Relaxed structures: Im-3m Li(110) on Pm-3m ScPt(110)

16 cells of Li(110) on 9 of ScPt(110), with [1-10] along [2-21]; the film is strained by +0.2% and +0.2% in the plane and −0.2% along its normal. The learned potential PET-MAD placed the film on the substrate, for up to three pairs of terminations. DFT then relaxed up to 6 Å on each side of the interface, with the rest of the substrate held and the rest of the film rigid, and the same atoms of each slab alone.

The interface (Li80Pt45Sc45), relaxed in r2SCAN+rVV10:
170
Lattice="3.2821 9.2831 0 -13.1283 4.6415 0 0 0 34.56" pbc="T T F"
Sc -9.843 4.632 6.706
Sc -6.561 4.632 6.706
Sc -3.279 4.632 6.706
Sc 0.003 4.632 6.706
Sc -9.843 9.274 6.706
Sc -6.561 9.274 6.706
Sc -3.279 9.274 6.706
Sc 0.003 9.274 6.706
Sc -9.843 13.915 6.706
Pt -4.923 2.309 6.963
Pt -1.641 2.309 6.963
Pt -11.487 6.95 6.963
Pt -8.205 6.95 6.963
Pt -4.923 6.95 6.963
Pt -1.641 6.95 6.963
Pt 1.641 6.95 6.963
Pt -8.205 11.592 6.963
Pt -4.923 11.592 6.963
Pt -11.491 4.631 9.007
Pt -8.209 4.631 9.007
Pt -4.927 4.631 9.007
Pt -1.645 4.631 9.007
Pt 1.638 4.631 9.007
Pt -8.209 9.273 9.007
Pt -4.927 9.273 9.007
Pt -1.644 9.273 9.007
Pt 1.638 9.273 9.007
Sc -3.282 2.311 9.052
Sc 0 2.311 9.052
Sc -9.847 6.952 9.052
Sc -6.565 6.952 9.052
Sc -3.282 6.952 9.052
Sc 0 6.952 9.052
Sc -9.847 11.594 9.052
Sc -6.564 11.594 9.052
Sc -3.282 11.594 9.052
Sc 0 0 11.341
Pt -4.923 2.321 11.341
Pt -1.641 2.321 11.341
Sc -9.846 4.641 11.341
Sc -6.564 4.641 11.341
Sc -3.282 4.641 11.341
Sc 0 4.641 11.341
Pt -11.487 6.962 11.341
Pt -8.205 6.962 11.341
Pt -4.923 6.962 11.341
Pt -1.641 6.962 11.341
Pt 1.641 6.962 11.341
Sc -9.846 9.283 11.341
Sc -6.564 9.283 11.341
Sc -3.282 9.283 11.341
Sc 0 9.283 11.341
Pt -8.205 11.604 11.341
Pt -4.923 11.604 11.341
Sc -0.001 2.333 13.597
Pt -11.488 4.653 13.633
Sc -9.823 6.978 13.643
Sc -6.576 6.973 13.647
Sc -3.283 6.971 13.599
Sc 0.01 6.973 13.649
Pt -4.908 9.296 13.65
Sc -9.872 11.61 13.643
Sc -6.564 11.612 13.595
Sc -6.538 2.329 13.654
Sc -3.309 2.333 13.655
Pt -4.91 4.631 13.687
Pt -8.187 4.678 13.656
Pt -1.656 4.653 13.651
Pt 1.618 4.66 13.679
Pt -8.185 9.29 13.678
Pt -1.655 9.317 13.686
Pt 1.621 9.272 13.657
Pt -1.604 2.312 15.742
Pt -4.963 11.643 15.742
Pt -4.875 6.946 15.753
Pt -11.523 6.981 15.765
Pt -1.694 7.005 15.754
Pt -8.171 11.615 15.761
Sc -13.125 4.641 15.922
Sc -6.562 4.639 15.942
Sc -9.854 4.672 15.919
Sc -9.846 9.297 15.902
Sc -0.004 9.308 15.944
Pt -4.924 2.331 16.002
Sc -3.256 4.639 15.989
Sc -0.045 4.675 15.957
Pt -8.185 6.987 15.96
Pt 1.622 6.966 15.964
Sc -6.519 9.279 15.956
Sc -3.311 9.311 15.986
Li 0.075 2.403 17.939
Li -6.641 11.563 17.934
Li -6.142 6.857 17.989
Li -3.295 6.975 17.982
Li -10.202 7.095 17.974
Li -0.448 7.079 18
Li -9.47 11.501 17.975
Li -2.676 2.325 18.067
Li -3.899 11.602 18.07
Li 1.629 5.247 18.417
Li -8.18 8.723 18.417
Li -4.986 3.925 18.488
Li -8.288 5.171 18.52
Li 1.714 8.748 18.52
Li -1.592 9.998 18.493
Li -11.497 4.667 18.587
Li -1.385 4.789 19.846
Li -5.207 9.122 19.834
Li -0.455 1.913 20.731
Li -4.601 6.103 20.693
Li -2.03 7.789 20.703
Li -11.061 8.295 20.695
Li -8.731 10.22 20.713
Li -6.191 11.951 20.739
Li -6.939 4.285 20.816
Li -7.707 7.258 20.839
Li 0.309 9.593 20.814
Li -3.687 3.145 20.913
Li -10.195 5.538 20.898
Li 1.095 6.646 20.851
Li -2.925 10.745 20.914
Li -9.525 12.994 20.89
Li -2.082 2.591 23.252
Li -5.364 3.751 23.252
Li 0.38 4.331 23.252
Li -8.646 4.912 23.252
Li -2.902 5.492 23.252
Li -11.928 6.072 23.252
Li -6.184 6.652 23.252
Li -0.441 7.232 23.252
Li -9.467 7.812 23.252
Li -3.723 8.393 23.252
Li 2.021 8.973 23.252
Li -7.005 9.553 23.252
Li -1.261 10.133 23.252
Li -10.287 10.713 23.252
Li -4.544 11.294 23.252
Li -7.825 12.454 23.252
Li -0.445 2.003 25.665
Li -3.727 3.163 25.665
Li -7.01 4.323 25.665
Li -1.266 4.904 25.665
Li -10.292 5.484 25.665
Li -4.548 6.064 25.665
Li 1.196 6.644 25.665
Li -7.83 7.224 25.665
Li -2.086 7.805 25.665
Li -11.112 8.385 25.665
Li -5.369 8.965 25.665
Li 0.375 9.545 25.665
Li -8.65 10.125 25.665
Li -2.907 10.706 25.665
Li -6.189 11.866 25.665
Li -9.471 13.026 25.665
Li -2.091 2.591 28.024
Li -5.373 3.752 28.024
Li 0.371 4.332 28.024
Li -8.655 4.912 28.024
Li -2.911 5.492 28.024
Li -11.937 6.072 28.024
Li -6.194 6.652 28.024
Li -0.45 7.233 28.024
Li -9.476 7.813 28.024
Li -3.732 8.393 28.024
Li 2.012 8.973 28.024
Li -7.014 9.553 28.024
Li -1.27 10.134 28.024
Li -10.296 10.714 28.024
Li -4.553 11.294 28.024
Li -7.835 12.454 28.024

The strained slab of Im-3m Li(110) alone (Li80), relaxed in r2SCAN+rVV10:
80
Lattice="3.2821 9.2831 0 -13.1283 4.6415 0 0 0 23.04" pbc="T T F"
Li -2.089 2.58 6.751
Li -5.371 3.741 6.751
Li 0.372 4.321 6.751
Li -8.653 4.901 6.751
Li -2.91 5.481 6.751
Li -11.935 6.062 6.751
Li -6.192 6.642 6.751
Li -0.448 7.222 6.751
Li -9.474 7.802 6.751
Li -3.73 8.383 6.751
Li 2.014 8.963 6.751
Li -7.012 9.543 6.751
Li -1.269 10.123 6.751
Li -10.294 10.703 6.751
Li -4.551 11.283 6.751
Li -7.833 12.444 6.751
Li -0.442 1.995 9.109
Li -3.724 3.155 9.109
Li -7.006 4.316 9.109
Li -1.263 4.896 9.109
Li -10.289 5.476 9.109
Li -4.545 6.056 9.109
Li 1.199 6.636 9.109
Li -7.827 7.216 9.109
Li -2.083 7.797 9.109
Li -11.109 8.377 9.109
Li -5.365 8.957 9.109
Li 0.378 9.537 9.109
Li -8.648 10.117 9.109
Li -2.904 10.698 9.109
Li -6.186 11.858 9.109
Li -9.468 13.018 9.109
Li -2.08 2.579 11.517
Li -5.362 3.74 11.517
Li 0.382 4.32 11.517
Li -8.644 4.9 11.517
Li -2.9 5.48 11.517
Li -11.926 6.06 11.517
Li -6.182 6.641 11.517
Li -0.439 7.221 11.517
Li -9.464 7.801 11.517
Li -3.721 8.381 11.517
Li 2.023 8.961 11.517
Li -7.003 9.541 11.517
Li -1.259 10.122 11.517
Li -10.285 10.702 11.517
Li -4.541 11.282 11.517
Li -7.823 12.443 11.517
Li -0.443 1.991 13.93
Li -3.725 3.151 13.93
Li -7.007 4.312 13.93
Li -1.264 4.892 13.93
Li -10.29 5.472 13.93
Li -4.546 6.052 13.93
Li 1.198 6.633 13.93
Li -7.828 7.213 13.93
Li -2.084 7.793 13.93
Li -11.11 8.373 13.93
Li -5.366 8.953 13.93
Li 0.377 9.534 13.93
Li -8.648 10.114 13.93
Li -2.905 10.694 13.93
Li -6.187 11.854 13.93
Li -9.469 13.015 13.93
Li -2.089 2.579 16.289
Li -5.371 3.74 16.289
Li 0.373 4.32 16.289
Li -8.653 4.9 16.289
Li -2.909 5.481 16.289
Li -11.935 6.061 16.289
Li -6.191 6.641 16.289
Li -0.448 7.221 16.289
Li -9.473 7.801 16.289
Li -3.73 8.382 16.289
Li 2.014 8.962 16.289
Li -7.012 9.542 16.289
Li -1.268 10.122 16.289
Li -10.294 10.702 16.289
Li -4.55 11.282 16.289
Li -7.832 12.443 16.289
